Relaxed surfaces of Bi2Se2O9 (P-1)

Miller indices refer to the conventional cell with roughly a = 7.2 Å, b = 9.3 Å, c = 9.5 Å, alpha = 49.2°, beta = 54.1°, gamma = 69.2°. A slab's termination, or an adsorbate's site, needn't be the most stable one. Unless it was free, the lattice is the bulk crystal's, which may come from another functional.

A (011) slab (8 Bi, 36 O and 8 Se atoms), relaxed in r2SCAN:
52
Lattice="7.1782 0 0 2.2805 7.4685 0 0 0 29.774" pbc="T T F"
O 6.684 0.993 7.87
O 6.269 6.943 7.92
Bi 3.531 2.394 8.977
O 3.965 6.17 9.088
O 1.227 2.671 9.167
Se 7.063 1.686 9.261
Se 5.543 6.624 9.315
O 5.762 2.675 9.741
O 3.29 0.629 10.193
O 6.331 5.504 10.25
O 7.223 0.662 10.547
O 3.518 3.728 10.565
Bi 2.359 5.822 10.764
Bi 5.233 4.074 11.86
O 4.131 6.005 11.939
O 8.101 4.062 11.963
O 1.767 1.627 12.614
O 9.021 6.799 13.028
O 6.396 7.196 12.966
Se 1.707 3.206 13.135
O 5.735 1.84 13.371
O 3.214 3.819 13.395
Se 5.521 0.276 13.692
Bi 4.33 7.211 13.757
O 8.045 3.365 14.537
O 5.524 4.99 14.491
O 3.016 1.463 15.237
O 7.818 7.307 15.283
Bi 1.834 5.085 16.017
Se 5.541 4.552 16.082
O 0.67 1.01 16.379
O 5.326 2.988 16.403
Se 2.176 1.622 16.639
O 4.321 5.498 16.746
O 6.946 5.101 16.808
O 2.116 3.201 17.16
O 2.961 0.766 17.811
O 2.032 6.292 17.835
Bi 5.828 0.754 17.914
Bi 3.805 6.475 19.01
O 0.365 1.1 19.209
O 3.838 4.166 19.227
O 7.011 6.792 19.524
O 7.771 4.199 19.581
O 5.299 2.153 20.034
Se 3.998 3.142 20.513
Se 7.798 5.673 20.459
O 2.656 2.157 20.607
O 2.199 6.126 20.686
Bi 7.53 2.435 20.797
O 4.378 3.835 21.904
O 7.072 5.354 21.854

A (100) slab (8 Bi, 36 O and 8 Se atoms), relaxed in r2SCAN with the first 24 atoms held:
52
Lattice="7.8089 0 0 -3.6555 8.517 0 0 0 27.6929" pbc="T T F"
O 3.103 2.369 11.439
O 3.008 7.95 11.373
Bi -0.358 1.436 11.867
O 5.549 3.286 12.059
Se 3.974 3.635 12.081
O -2.364 6.784 12.223
Bi 1.775 6.577 12.505
O 0.071 8.026 12.552
O -0.149 5.074 13.028
Se -1.46 7.786 13.172
O 1.492 0.749 13.321
O 3.443 3.835 13.645
O 2.807 8.359 14.048
O 0.605 2.928 14.372
Se -0.1 4.408 14.521
O -1.41 7.12 14.665
O -1.63 4.168 15.141
Bi 4.474 5.617 15.187
O 0.805 5.41 15.47
Se 5.931 0.042 15.612
O 4.357 0.391 15.634
Bi 2.455 2.241 15.826
O 6.802 1.308 16.254
O 3.242 4.244 16.32
O 5.343 1.599 7.381
O 1.299 4.358 8.469
O 2.852 7.966 8.581
Se 5.572 0.835 8.768
O 4.069 0.452 9.434
Bi 2.357 2.032 9.447
O -1.185 5.019 9.539
Se 0.377 4.712 9.767
O 6.357 1.814 9.861
Bi 4.412 7.099 10.022
O 1.108 0.582 10.36
O 1.053 6.065 10.518
O 0.723 3.347 10.739
O 3.525 4.991 11.237
O 2.724 7.203 16.456
O 1.373 0.33 16.954
O -2.612 6.129 17.175
O 0.988 3.095 17.332
Bi 1.838 5.095 17.671
O 3.548 1.863 17.831
Se -1.936 7.482 17.925
Bi -0.261 1.645 18.246
O -0.374 7.175 18.154
O 5.836 3.225 18.259
Se 4.333 2.842 18.925
O 3.398 4.228 19.112
O -2.858 7.836 19.224
O 4.562 2.078 20.311

A (021) slab (12 Bi, 54 O and 12 Se atoms), relaxed in r2SCAN:
78
Lattice="7.1782 0 0 -0.6781 12.4063 0 0 0 29.9672" pbc="T T F"
O 3.064 6.348 6.737
Se 3.958 6.01 8.005
O 5.423 6.828 8.002
O 4.349 4.386 8.11
O 3.111 6.395 9.415
O 3.452 1.983 9.601
Bi -0.349 7.101 9.748
Bi 5.412 3.34 9.807
O 1.154 3.496 9.894
O 1.269 11.746 10.137
O 5.747 5.411 10.533
Se 2.436 2.816 10.603
O 5.14 8.05 10.609
O 2.894 9.625 10.709
O 3.641 4 11.052
O 0.261 9.42 11.143
Se 1.513 10.526 11.127
O 4.36 12.208 11.262
Bi 3.953 6.296 11.495
O 1.142 6.404 11.576
Bi 4.834 9.853 11.708
O 5.915 2.27 11.898
O 2.085 2.055 11.989
Se 5.82 0.712 12.403
O -0.556 12.392 12.597
O 1.775 10.913 12.742
O 6.079 6.915 12.983
Se 0.421 6.317 13.077
O 3.74 8.552 13.258
O 0.462 4.698 13.477
O 4.989 0.579 13.829
Bi 2.017 0.691 13.998
O 3.522 5.472 14.056
O 1.293 7.23 14.115
Bi 0.381 9.56 14.473
O 5.23 3.504 14.71
O 0.27 1.781 14.78
O 5.066 10.183 14.793
Se 3.849 9.051 14.863
Se 3.827 4.297 15.104
O 2.61 3.165 15.174
O 0.227 11.568 15.187
O 2.446 9.845 15.257
Bi 0.117 3.788 15.494
O 6.383 6.119 15.852
O 4.154 7.877 15.911
Bi 6.337 0.251 15.969
O 3.365 0.364 16.138
O 0.035 8.65 16.49
O 3.936 4.797 16.709
Se 0.077 7.031 16.891
O 1.597 6.434 16.984
O 5.901 2.435 17.226
O 1.053 0.956 17.37
Se 2.534 0.23 17.564
O 5.591 11.293 17.978
O 1.761 11.079 18.069
Bi 2.842 3.496 18.259
O 6.533 6.944 18.392
Bi 3.722 7.053 18.472
O 3.316 1.141 18.705
Se 6.163 2.823 18.84
O 0.237 3.928 18.825
O 4.034 9.349 18.916
O 4.782 3.724 19.258
O 2.536 5.298 19.358
O 1.929 7.937 19.434
Se 5.24 10.532 19.364
O 6.407 1.603 19.831
O 6.522 9.853 20.073
Bi 0.847 6.248 20.22
Bi 2.264 10.008 20.16
O 4.224 11.366 20.366
O 4.564 6.953 20.552
O 3.327 8.962 21.857
O 2.253 6.521 21.965
Se 3.718 7.339 21.962
O 4.612 7.001 23.23
